Relaxed surfaces of La3Sb2Te (Immm)

Miller indices refer to the conventional cell with roughly a = 4.5 Å, b = 6.4 Å, c = 13.7 Å. A slab's termination, or an adsorbate's site, needn't be the most stable one. Unless it was free, the lattice is the bulk crystal's, which may come from another functional.

A (010) slab (12 La, 8 Sb and 4 Te atoms), relaxed in PBEsol:
24
Lattice="4.5531 0 0 0 13.6442 0 0 0 25.2816" pbc="T T F"
Sb 2.277 2.268 7.742
Te 2.277 6.822 7.709
Sb 2.277 11.376 7.742
La 0 0 7.917
La 0 4.483 7.978
La 0 9.161 7.978
Te 0 0 11.041
La 2.277 2.316 11.025
La 2.277 6.822 11.029
La 2.277 11.328 11.025
Sb 0 4.562 11.066
Sb 0 9.082 11.066
Sb 2.277 2.26 14.216
Te 2.277 6.822 14.241
Sb 2.277 11.384 14.216
La 0 0 14.253
La 0 4.506 14.257
La 0 9.138 14.257
La 2.277 2.339 17.303
La 2.277 11.305 17.303
La 2.277 6.822 17.365
Sb 0 4.554 17.54
Sb 0 9.09 17.54
Te 0 0 17.573

A (010) slab with Te2 beyond the crystal's formula (18 La, 12 Sb and 8 Te atoms), relaxed in PBEsol:
38
Lattice="4.5531 0 0 0 27.2883 0 0 0 25.2816" pbc="T T F"
Te 2.277 6.594 7.682
Sb 2.277 2.182 7.765
La 0 4.463 7.772
Te 2.277 20.615 7.787
Sb 2.277 25.031 7.813
La 0 22.735 7.897
La 0 27.24 7.908
La 2.277 6.917 10.76
Sb 0 4.6 10.923
La 2.277 20.359 10.886
La 2.277 2.312 10.976
Sb 0 9.187 10.965
La 2.277 24.944 11.036
Te 0 13.651 11.11
Sb 0 18.094 11.089
Sb 0 22.68 11.056
Te 0 27.277 11.082
La 2.277 11.369 11.199
La 2.277 15.936 11.268
La 0 4.53 14.014
La 0 9.097 14.083
Sb 2.277 2.372 14.192
Te 2.277 6.815 14.172
Te 2.277 20.477 14.199
La 0 22.811 14.245
Sb 2.277 25.075 14.225
Sb 2.277 11.279 14.317
La 0 18.155 14.306
La 0 0.107 14.396
Sb 2.277 15.867 14.359
La 0 13.549 14.522
La 2.277 20.515 17.373
La 2.277 25.019 17.385
La 2.277 16.004 17.51
Sb 0 18.284 17.516
Sb 0 22.724 17.468
Te 0 27.139 17.494
Te 0 13.873 17.599

A (010) slab with La2Te2 beyond the crystal's formula (20 La, 12 Sb and 8 Te atoms), relaxed in PBEsol:
40
Lattice="4.5531 0 0 0 27.2883 0 0 0 28.4955" pbc="T T F"
Te 2.277 20.139 7.723
La 0 18.199 8.111
Te 0 0.026 10.925
Sb 0 9.071 10.918
Te 0 13.604 10.907
Sb 0 4.555 10.998
La 2.277 20.529 10.983
Sb 0 22.793 10.953
Sb 0 18.186 11.118
La 2.277 24.987 11.147
La 2.277 2.348 11.181
La 2.277 6.821 11.161
La 2.277 11.28 11.171
La 2.277 15.892 11.156
La 0 0 14.248
La 0 9.132 14.197
La 0 13.644 14.248
Sb 2.277 15.91 14.243
Te 2.277 20.464 14.201
La 0 22.767 14.214
Sb 2.277 25.025 14.234
Sb 2.277 2.263 14.261
La 0 4.522 14.281
Te 2.277 6.824 14.295
Sb 2.277 11.378 14.253
La 0 18.156 14.298
La 2.277 2.301 17.348
La 2.277 11.397 17.339
La 2.277 16.009 17.324
La 2.277 20.468 17.335
La 2.277 24.94 17.315
Sb 0 9.103 17.377
Sb 0 4.495 17.543
La 2.277 6.759 17.512
Sb 0 22.734 17.498
Te 0 13.684 17.588
Sb 0 18.217 17.578
Te 0 27.262 17.571
La 0 9.09 20.384
Te 2.277 7.149 20.772
